Relaxed structures: amorphous La0.6Si0.4O1.03N0.44 on 4H-SiC

The learned potential PET-MAD made the insulator by melting and quenching. DFT then relaxed each cell, the stacks only partly.

A periodic stack with two interfaces, and hydrogen caps where the channel is cut (C120H24La24N20O50Si136), relaxed in r2SCAN:
374
Lattice="9.2284 5.328 0 -9.2284 5.328 0 0 0 47.8201" pbc="T T T"
Si 1.519 2.543 0.037
Si -1.574 2.61 -0.001
Si -6.063 5.34 -0.005
Si 6.136 5.307 0.073
Si 9.151 5.329 0.085
Si -3.084 5.323 0.354
C 1.515 4.384 0.548
C -7.691 4.47 0.541
C -1.535 4.412 0.556
C 4.596 4.435 0.621
C -3.085 7.114 0.577
C 0.024 7.087 0.577
C 3.056 7.097 0.61
C 6.132 7.084 0.649
C -1.567 9.716 0.647
C -0.053 1.763 0.684
C -4.599 4.388 0.67
C -6.148 7.074 0.689
Si -0.012 1.773 2.539
Si -7.693 4.447 2.479
Si -1.53 4.431 2.526
Si 1.534 4.436 2.466
Si 4.607 4.442 2.508
Si -6.153 7.101 2.533
Si -3.076 7.114 2.523
Si 0.013 7.102 2.463
Si 3.069 7.098 2.49
Si 6.147 7.098 2.522
Si -1.54 9.751 2.518
Si -4.617 4.427 2.562
C -1.538 0.888 3.142
C 1.538 0.888 3.142
C -6.152 3.552 3.142
C -3.076 3.552 3.142
C 0 3.552 3.142
C 3.076 3.552 3.142
C 6.152 3.552 3.142
C -4.614 6.216 3.142
C -1.538 6.216 3.142
C 1.538 6.216 3.142
C 4.614 6.216 3.142
C 0 8.88 3.142
Si -1.538 0.888 5.036
Si 1.538 0.888 5.036
Si -6.152 3.552 5.036
Si -3.076 3.552 5.036
Si 0 3.552 5.036
Si 3.076 3.552 5.036
Si 6.152 3.552 5.036
Si -4.614 6.216 5.036
Si -1.538 6.216 5.036
Si 1.538 6.216 5.036
Si 4.614 6.216 5.036
Si 0 8.88 5.036
C -3.076 1.776 5.666
C 0 1.776 5.666
C 3.076 1.776 5.666
C -7.69 4.44 5.666
C -4.614 4.44 5.666
C -1.538 4.44 5.666
C 1.538 4.44 5.666
C 4.614 4.44 5.666
C 7.69 4.44 5.666
C -3.076 7.104 5.666
C 0 7.104 5.666
C 3.076 7.104 5.666
Si -3.076 1.776 7.554
Si 0 1.776 7.554
Si 3.076 1.776 7.554
Si -7.69 4.44 7.554
Si -4.614 4.44 7.554
Si -1.538 4.44 7.554
Si 1.538 4.44 7.554
Si 4.614 4.44 7.554
Si 7.69 4.44 7.554
Si -3.076 7.104 7.554
Si 0 7.104 7.554
Si 3.076 7.104 7.554
C 0 0 8.178
C -4.614 2.664 8.178
C -1.538 2.664 8.178
C 1.538 2.664 8.178
C 4.614 2.664 8.178
C -6.152 5.328 8.178
C -3.076 5.328 8.178
C 0 5.328 8.178
C 3.076 5.328 8.178
C 6.152 5.328 8.178
C -1.538 7.992 8.178
C 1.538 7.992 8.178
Si 0 0 10.071
Si -4.614 2.664 10.071
Si -1.538 2.664 10.071
Si 1.538 2.664 10.071
Si 4.614 2.664 10.071
Si -6.152 5.328 10.071
Si -3.076 5.328 10.071
Si 0 5.328 10.071
Si 3.076 5.328 10.071
Si 6.152 5.328 10.071
Si -1.538 7.992 10.071
Si 1.538 7.992 10.071
C -3.076 1.776 10.702
C 0 1.776 10.702
C 3.076 1.776 10.702
C -7.69 4.44 10.702
C -4.614 4.44 10.702
C -1.538 4.44 10.702
C 1.538 4.44 10.702
C 4.614 4.44 10.702
C 7.69 4.44 10.702
C -3.076 7.104 10.702
C 0 7.104 10.702
C 3.076 7.104 10.702
H -3.076 1.776 11.772
H 0 1.776 11.772
H 3.076 1.776 11.772
H -7.69 4.44 11.772
H -4.614 4.44 11.772
H -1.538 4.44 11.772
H 1.538 4.44 11.772
H 4.614 4.44 11.772
H 7.69 4.44 11.772
H -3.076 7.104 11.772
H 0 7.104 11.772
H 3.076 7.104 11.772
H -3.076 1.776 15.632
H 0 1.776 15.632
H 3.076 1.776 15.632
H -7.69 4.44 15.632
H -4.614 4.44 15.632
H -1.538 4.44 15.632
H 1.538 4.44 15.632
H 4.614 4.44 15.632
H 7.69 4.44 15.632
H -3.076 7.104 15.632
H 0 7.104 15.632
H 3.076 7.104 15.632
C -3.076 1.776 16.702
C 0 1.776 16.702
C 3.076 1.776 16.702
C -7.69 4.44 16.702
C -4.614 4.44 16.702
C -1.538 4.44 16.702
C 1.538 4.44 16.702
C 4.614 4.44 16.702
C 7.69 4.44 16.702
C -3.076 7.104 16.702
C 0 7.104 16.702
C 3.076 7.104 16.702
Si 0 0 17.333
Si -4.614 2.664 17.333
Si -1.538 2.664 17.333
Si 1.538 2.664 17.333
Si 4.614 2.664 17.333
Si -6.152 5.328 17.333
Si -3.076 5.328 17.333
Si 0 5.328 17.333
Si 3.076 5.328 17.333
Si 6.152 5.328 17.333
Si -1.538 7.992 17.333
Si 1.538 7.992 17.333
C 0 0 19.227
C -4.614 2.664 19.227
C -1.538 2.664 19.227
C 1.538 2.664 19.227
C 4.614 2.664 19.227
C -6.152 5.328 19.227
C -3.076 5.328 19.227
C 0 5.328 19.227
C 3.076 5.328 19.227
C 6.152 5.328 19.227
C -1.538 7.992 19.227
C 1.538 7.992 19.227
Si -3.076 1.776 19.85
Si 0 1.776 19.85
Si 3.076 1.776 19.85
Si -7.69 4.44 19.85
Si -4.614 4.44 19.85
Si -1.538 4.44 19.85
Si 1.538 4.44 19.85
Si 4.614 4.44 19.85
Si 7.69 4.44 19.85
Si -3.076 7.104 19.85
Si 0 7.104 19.85
Si 3.076 7.104 19.85
C -3.076 1.776 21.738
C 0 1.776 21.738
C 3.076 1.776 21.738
C -7.69 4.44 21.738
C -4.614 4.44 21.738
C -1.538 4.44 21.738
C 1.538 4.44 21.738
C 4.614 4.44 21.738
C 7.69 4.44 21.738
C -3.076 7.104 21.738
C 0 7.104 21.738
C 3.076 7.104 21.738
Si -1.538 0.888 22.369
Si 1.538 0.888 22.369
Si -6.152 3.552 22.369
Si -3.076 3.552 22.369
Si 0 3.552 22.369
Si 3.076 3.552 22.369
Si 6.152 3.552 22.369
Si -4.614 6.216 22.369
Si -1.538 6.216 22.369
Si 1.538 6.216 22.369
Si 4.614 6.216 22.369
Si 0 8.88 22.369
C -1.538 0.888 24.262
C 1.538 0.888 24.262
C -6.152 3.552 24.262
C -3.076 3.552 24.262
C 0 3.552 24.262
C 3.076 3.552 24.262
C 6.152 3.552 24.262
C -4.614 6.216 24.262
C -1.538 6.216 24.262
C 1.538 6.216 24.262
C 4.614 6.216 24.262
C 0 8.88 24.262
Si 0.009 7.104 24.842
Si -3.085 1.787 24.902
Si 0.017 1.778 24.923
Si 3.079 1.778 24.936
Si -7.692 4.446 24.933
Si -4.613 4.437 24.94
Si -1.543 4.443 24.864
Si 1.545 4.437 24.894
Si 4.614 4.441 24.863
Si 7.691 4.447 24.872
Si -3.079 7.098 24.853
Si 3.084 7.111 24.906
C -1.543 4.458 26.711
C 4.631 4.462 26.734
C -3.061 7.109 26.708
C 0.026 7.11 26.678
C -3.083 1.812 26.805
C 0.037 1.799 26.833
C 1.568 4.449 26.801
C -7.699 4.451 26.842
C 7.683 4.46 26.772
C 3.102 7.123 26.809
C 3.111 1.804 26.859
C -4.605 4.458 26.895
Si -1.507 7.988 27.208
Si 0.002 5.336 27.308
Si 3.106 5.34 27.348
Si 6.153 5.36 27.315
Si -1.516 2.708 27.372
Si -3.044 5.358 27.393
Si -4.536 8.033 27.391
Si 1.529 7.969 27.412
Si -0.025 0.023 27.482
Si 1.581 2.696 27.53
Si -4.621 2.699 27.559
Si -6.162 5.348 27.563
O -1.453 7.807 28.862
O -1.532 2.815 28.969
N -0.117 5.405 28.987
O 5.998 5.415 29.025
O 1.467 7.827 29.028
O -4.271 8.179 29.011
O 3.318 5.32 29.054
O 8.987 5.297 29.103
O -2.839 5.586 29.06
O 1.71 2.864 29.183
N -6.207 5.364 29.256
N 4.565 7.769 29.339
Si -1.407 6.263 29.523
Si 4.629 6.094 29.708
La 1.456 9.518 30.42
La -5.566 7.139 30.491
La 1.274 4.758 30.623
La -2.295 9.028 30.67
La -1.645 1.928 30.877
O -1.322 6.727 31.071
Si 4.495 8.004 31.157
N 4.853 6.234 31.389
O -3.489 3.596 31.651
O -0.596 10.242 31.826
N -0.568 3.902 31.949
O 3.163 8.507 31.951
O 2.676 3.437 32.118
O -3.655 8.007 32.16
La -2.452 5.422 32.685
O -6.553 6.245 32.966
Si 2.468 2.481 33.405
O -1.525 1.875 33.481
Si -0.602 3.231 33.472
La 5.027 4.495 33.696
O 0.874 2.536 33.9
La -0.163 0.11 33.955
La -5.793 4.493 34.486
O 3.293 3.099 34.64
O -1.013 4.289 34.633
O -3.763 5.032 34.576
O 7.227 4.328 34.657
O 4.975 5.671 35.736
O -7.541 5.672 35.756
La 1.042 3.257 36.29
La -2.659 4.132 36.611
N -1.021 2.098 36.774
La 7.001 5.29 36.757
N -5.446 4.55 37.039
O 1.305 5.354 37.071
Si -6.795 5.732 37.258
La 3.54 5.605 37.596
N 2.531 2.025 37.772
O -1.781 5.2 38.311
Si -0.912 2.05 38.497
Si -6.044 3.774 38.488
N -7.507 4.75 38.523
O 2.8 7.533 38.468
O 5.597 5.013 38.847
N -2.575 2.244 39.042
N 8.271 5.679 39.034
La 0.368 6.116 39.138
Si 2.038 2.781 39.229
N 0.307 2.976 39.278
O 2.665 4.31 39.368
O -0.321 8.441 39.501
Si 0.345 9.962 39.533
Si 6.623 5.974 39.721
O -5.107 4.111 39.794
La -2.749 4.237 40.334
O 2.58 2.133 40.648
N -8.577 4.986 41.185
La 4.236 4.106 41.357
N 6.387 5.613 41.359
O 1.266 6.42 41.386
La -6.236 5.249 41.58
N -1.367 6.08 41.589
La 0.225 2.06 41.813
La -1.016 8.754 41.826
O -2.05 2.766 42.185
O -3.897 5.256 42.243
N -3.315 7.987 42.311
Si 0.137 5.833 42.379
Si -2.755 6.4 42.606
Si 6.518 6.671 42.717
O 0.495 4.313 42.833
O 1.832 1.559 43.398
O 3.691 4.532 43.49
O 5.15 7.158 43.454
O -6.086 3.954 43.633
O 0.129 6.869 43.749
N 7.598 5.903 43.854
N -2.418 6.116 44.268
La 2.993 6.962 44.449
La -3.824 4.101 44.483
La 5.792 3.413 44.666
La 1.822 3.733 44.739
La -7.577 5.199 44.968
Si -0.948 6.522 45.11
Si 7.556 6.184 45.496
N -0.091 5.317 45.96
N -1.443 7.917 45.995
O -1.655 2.39 46.142
O 1.67 8.149 46.093
O 4.382 2.713 46.208
O -5.71 5.307 46.229
O 3.043 5.347 46.163
O 6.267 5.4 46.218
O 4.617 7.964 46.169
O 1.471 2.135 46.285
O 8.845 5.445 46.253
Si 0.009 5.33 47.646
Si -1.482 7.962 47.682
Si 1.549 8.001 47.707
Si 4.541 2.661 47.808
Si 3.052 5.32 47.782
Si 4.596 7.939 47.786

A periodic stack with two interfaces, and hydrogen caps where the channel is cut (C120H24La24N20O50Si136), relaxed in r2SCAN:
374
Lattice="9.2284 5.328 0 -9.2284 5.328 0 0 0 46.4267" pbc="T T T"
Si 0.017 0.015 -0.004
Si 1.561 2.677 0
Si -1.483 2.646 0.057
Si -4.602 2.663 0.094
Si -6.171 5.306 0.089
C 0.011 7.11 0.533
C -3.053 1.789 0.636
C -1.533 4.427 0.577
C 4.636 4.406 0.563
C 1.531 4.457 0.592
C -3.043 7.073 0.602
C 1.532 9.732 0.619
C -1.53 9.771 0.601
C 0.03 1.77 0.687
C -4.617 4.426 0.671
C -6.154 7.089 0.664
C 3.093 7.078 0.653
Si -3.069 1.779 2.527
Si 0.007 1.776 2.534
Si 3.075 1.777 2.525
Si -4.61 4.439 2.534
Si -1.535 4.441 2.486
Si 1.533 4.446 2.485
Si 4.617 4.427 2.487
Si -3.067 7.097 2.491
Si 0.002 7.102 2.47
Si 3.073 7.097 2.528
Si -1.537 9.766 2.498
Si 1.534 9.759 2.517
C -1.538 0.888 3.142
C 1.538 0.888 3.142
C -6.152 3.552 3.142
C -3.076 3.552 3.142
C 0 3.552 3.142
C 3.076 3.552 3.142
C 6.152 3.552 3.142
C -4.614 6.216 3.142
C -1.538 6.216 3.142
C 1.538 6.216 3.142
C 4.614 6.216 3.142
C 0 8.88 3.142
Si -1.538 0.888 5.036
Si 1.538 0.888 5.036
Si -6.152 3.552 5.036
Si -3.076 3.552 5.036
Si 0 3.552 5.036
Si 3.076 3.552 5.036
Si 6.152 3.552 5.036
Si -4.614 6.216 5.036
Si -1.538 6.216 5.036
Si 1.538 6.216 5.036
Si 4.614 6.216 5.036
Si 0 8.88 5.036
C -3.076 1.776 5.666
C 0 1.776 5.666
C 3.076 1.776 5.666
C -7.69 4.44 5.666
C -4.614 4.44 5.666
C -1.538 4.44 5.666
C 1.538 4.44 5.666
C 4.614 4.44 5.666
C 7.69 4.44 5.666
C -3.076 7.104 5.666
C 0 7.104 5.666
C 3.076 7.104 5.666
Si -3.076 1.776 7.554
Si 0 1.776 7.554
Si 3.076 1.776 7.554
Si -7.69 4.44 7.554
Si -4.614 4.44 7.554
Si -1.538 4.44 7.554
Si 1.538 4.44 7.554
Si 4.614 4.44 7.554
Si 7.69 4.44 7.554
Si -3.076 7.104 7.554
Si 0 7.104 7.554
Si 3.076 7.104 7.554
C 0 0 8.178
C -4.614 2.664 8.178
C -1.538 2.664 8.178
C 1.538 2.664 8.178
C 4.614 2.664 8.178
C -6.152 5.328 8.178
C -3.076 5.328 8.178
C 0 5.328 8.178
C 3.076 5.328 8.178
C 6.152 5.328 8.178
C -1.538 7.992 8.178
C 1.538 7.992 8.178
Si 0 0 10.071
Si -4.614 2.664 10.071
Si -1.538 2.664 10.071
Si 1.538 2.664 10.071
Si 4.614 2.664 10.071
Si -6.152 5.328 10.071
Si -3.076 5.328 10.071
Si 0 5.328 10.071
Si 3.076 5.328 10.071
Si 6.152 5.328 10.071
Si -1.538 7.992 10.071
Si 1.538 7.992 10.071
C -3.076 1.776 10.702
C 0 1.776 10.702
C 3.076 1.776 10.702
C -7.69 4.44 10.702
C -4.614 4.44 10.702
C -1.538 4.44 10.702
C 1.538 4.44 10.702
C 4.614 4.44 10.702
C 7.69 4.44 10.702
C -3.076 7.104 10.702
C 0 7.104 10.702
C 3.076 7.104 10.702
H -3.076 1.776 11.772
H 0 1.776 11.772
H 3.076 1.776 11.772
H -7.69 4.44 11.772
H -4.614 4.44 11.772
H -1.538 4.44 11.772
H 1.538 4.44 11.772
H 4.614 4.44 11.772
H 7.69 4.44 11.772
H -3.076 7.104 11.772
H 0 7.104 11.772
H 3.076 7.104 11.772
H -3.076 1.776 15.632
H 0 1.776 15.632
H 3.076 1.776 15.632
H -7.69 4.44 15.632
H -4.614 4.44 15.632
H -1.538 4.44 15.632
H 1.538 4.44 15.632
H 4.614 4.44 15.632
H 7.69 4.44 15.632
H -3.076 7.104 15.632
H 0 7.104 15.632
H 3.076 7.104 15.632
C -3.076 1.776 16.702
C 0 1.776 16.702
C 3.076 1.776 16.702
C -7.69 4.44 16.702
C -4.614 4.44 16.702
C -1.538 4.44 16.702
C 1.538 4.44 16.702
C 4.614 4.44 16.702
C 7.69 4.44 16.702
C -3.076 7.104 16.702
C 0 7.104 16.702
C 3.076 7.104 16.702
Si 0 0 17.333
Si -4.614 2.664 17.333
Si -1.538 2.664 17.333
Si 1.538 2.664 17.333
Si 4.614 2.664 17.333
Si -6.152 5.328 17.333
Si -3.076 5.328 17.333
Si 0 5.328 17.333
Si 3.076 5.328 17.333
Si 6.152 5.328 17.333
Si -1.538 7.992 17.333
Si 1.538 7.992 17.333
C 0 0 19.227
C -4.614 2.664 19.227
C -1.538 2.664 19.227
C 1.538 2.664 19.227
C 4.614 2.664 19.227
C -6.152 5.328 19.227
C -3.076 5.328 19.227
C 0 5.328 19.227
C 3.076 5.328 19.227
C 6.152 5.328 19.227
C -1.538 7.992 19.227
C 1.538 7.992 19.227
Si -3.076 1.776 19.85
Si 0 1.776 19.85
Si 3.076 1.776 19.85
Si -7.69 4.44 19.85
Si -4.614 4.44 19.85
Si -1.538 4.44 19.85
Si 1.538 4.44 19.85
Si 4.614 4.44 19.85
Si 7.69 4.44 19.85
Si -3.076 7.104 19.85
Si 0 7.104 19.85
Si 3.076 7.104 19.85
C -3.076 1.776 21.738
C 0 1.776 21.738
C 3.076 1.776 21.738
C -7.69 4.44 21.738
C -4.614 4.44 21.738
C -1.538 4.44 21.738
C 1.538 4.44 21.738
C 4.614 4.44 21.738
C 7.69 4.44 21.738
C -3.076 7.104 21.738
C 0 7.104 21.738
C 3.076 7.104 21.738
Si -1.538 0.888 22.369
Si 1.538 0.888 22.369
Si -6.152 3.552 22.369
Si -3.076 3.552 22.369
Si 0 3.552 22.369
Si 3.076 3.552 22.369
Si 6.152 3.552 22.369
Si -4.614 6.216 22.369
Si -1.538 6.216 22.369
Si 1.538 6.216 22.369
Si 4.614 6.216 22.369
Si 0 8.88 22.369
C -1.538 0.888 24.262
C 1.538 0.888 24.262
C -6.152 3.552 24.262
C -3.076 3.552 24.262
C 0 3.552 24.262
C 3.076 3.552 24.262
C 6.152 3.552 24.262
C -4.614 6.216 24.262
C -1.538 6.216 24.262
C 1.538 6.216 24.262
C 4.614 6.216 24.262
C 0 8.88 24.262
Si -3.079 1.782 24.844
Si 0 1.782 24.872
Si 3.087 1.785 24.916
Si -7.693 4.443 24.881
Si -4.633 4.447 24.901
Si -1.544 4.442 24.887
Si 1.537 4.446 24.901
Si 4.593 4.434 24.941
Si -3.072 7.101 24.9
Si 0.012 7.094 24.881
Si 3.08 7.094 24.892
Si -1.541 9.765 24.887
C -3.09 1.8 26.693
C -0.011 1.803 26.745
C 3.097 1.818 26.811
C -1.579 4.444 26.782
C 7.667 4.442 26.821
C -4.686 4.464 26.821
C 1.511 4.465 26.798
C -3.042 7.098 26.785
C 0.051 7.089 26.762
C 3.087 7.101 26.787
C 1.506 9.785 26.761
C 4.564 4.441 26.914
Si -1.559 2.671 27.349
Si 6.111 5.372 27.31
Si -0.02 0.037 27.363
Si -4.621 2.68 27.357
Si 1.534 2.703 27.381
Si -3.126 5.322 27.398
Si -0.048 5.311 27.432
Si -6.243 5.396 27.444
Si -1.47 7.96 27.352
Si 1.583 8.025 27.378
Si 2.989 5.37 27.557
Si -4.543 7.962 27.593
O 0.048 0.225 29.001
O -4.439 2.569 29.016
O -1.769 2.582 28.998
O -3.262 5.261 29.032
O 6.121 5.657 28.963
O -1.11 7.888 28.979
O 1.858 8.112 29.002
N 1.415 2.735 29.126
O -6.586 5.618 29.057
N -0.098 5.238 29.187
N 2.575 5.481 29.319
N -4.219 7.819 29.26
Si -3.091 1.866 29.613
Si 1.308 1.063 29.696
Si 1.309 4.315 29.88
Si -0.729 6.611 30.041
Si -3.65 6.45 30.111
Si 2.155 7.001 30.161
La 6.613 3.975 30.592
O 0.623 7.027 30.92
N -2.131 6.717 30.963
O 6.142 7.002 31.194
O 1.097 0.988 31.262
O -4.589 5.936 31.348
O 3.078 7.378 31.433
O 1.415 4.215 31.495
O 5.034 3.565 32.309
O -1.198 9.76 32.266
La -4.463 3.859 32.438
La 2.681 1.926 32.682
La 3.904 5.483 32.874
La -1.377 1.38 33.017
La 0.708 8.825 33.122
La -2.824 7.102 33.322
N -6.505 4.711 33.394
O -1.747 3.771 33.57
O 0.575 2.069 33.877
La 0.417 4.495 33.903
O 2.754 4.051 34.11
O 5.62 6.766 34.054
N -4.081 5.303 34.39
N -0.549 6.883 34.44
Si -5.723 5.227 34.821
O -6.163 6.816 35.16
O 3.373 6.686 35.259
N -0.263 9.645 35.303
O -2.744 8.273 35.393
Si 4.977 6.803 35.593
Si -1.065 8.095 35.6
La -2.418 4.557 35.808
La 0.825 0.958 36.115
La 4.154 3.421 36.232
O -6.29 4.467 36.152
O -3.748 2.787 36.411
O -0.094 3.606 36.398
O 5.443 5.495 36.445
La 1.788 7.58 36.927
N -0.836 7.74 37.273
La 7.429 4.716 37.705
Si -0.628 3.297 37.937
O -4.475 7.267 37.993
N -1.103 1.68 38.094
O 2.879 4.202 38.081
O -1.838 4.398 38.233
O -7.866 5.497 38.282
La -5.647 5.159 38.368
O 3.316 8.044 38.545
N 1.102 6.248 38.872
La -3.459 2.197 39.073
O 0.553 3.537 39.101
Si 1.747 4.732 39.142
La -1.115 6.698 39.289
N 5.91 5.076 39.618
La 4.32 3.165 39.911
O -0.791 9.535 40.042
La 0.303 1.156 40.225
O -6.367 6.561 40.463
O -5.117 4.241 40.561
O 2.425 4.638 40.653
La 2.271 7.506 40.703
Si 6.944 4.347 40.789
O -2.389 2.728 40.926
Si -5.953 5.304 41.445
N -2.895 8.181 41.386
O -7.375 4.58 41.807
O 0.216 6.957 41.778
O 7.223 5.276 42.143
O -0.016 2.047 42.588
O -5.001 5.924 42.608
O 3.607 7.058 42.61
La -2.781 2.156 42.982
La -0.008 9.223 43.117
La 1.359 4.497 43.198
La -1.815 6.29 43.163
La 5.19 4.087 43.442
Si 0.177 1.773 44.191
Si -4.785 6.013 44.235
Si 3.238 7.07 44.193
N -0.179 5.407 44.547
N -3.326 5.22 44.649
N 0.089 0.173 44.72
N 1.458 2.699 44.727
N 3.128 5.442 44.655
N -4.645 7.651 44.695
O 1.866 7.918 44.708
O -1.572 8.116 44.684
O -1.288 2.497 44.816
O 6.194 5.504 44.783
O 4.527 7.878 44.847
O -6.096 5.297 44.873
Si -0.026 5.327 46.253
Si -3.086 5.276 46.366
Si 3.082 5.296 46.393
Si 6.178 5.356 46.419
Si -4.607 7.911 46.411
Si -1.541 8.007 46.359
Si 1.584 7.966 46.419
